Relaxed crystal structures

Mo5B6 (Cmmm), relaxed in PBEsol:
{"group": "Cmmm", "cell": {"a": 3.066, "b": 22.281, "c": 3.133}, "sites": [["Mo", "2a", 0, 0, 0], ["Mo", "4i", 0, 0.3853, 0], ["Mo", "4j", 0, 0.1955, 0.5], ["B", "4i", 0, 0.2729, 0], ["B", "4j", 0, 0.0837, 0.5], ["B", "4j", 0, 0.4597, 0.5]]}
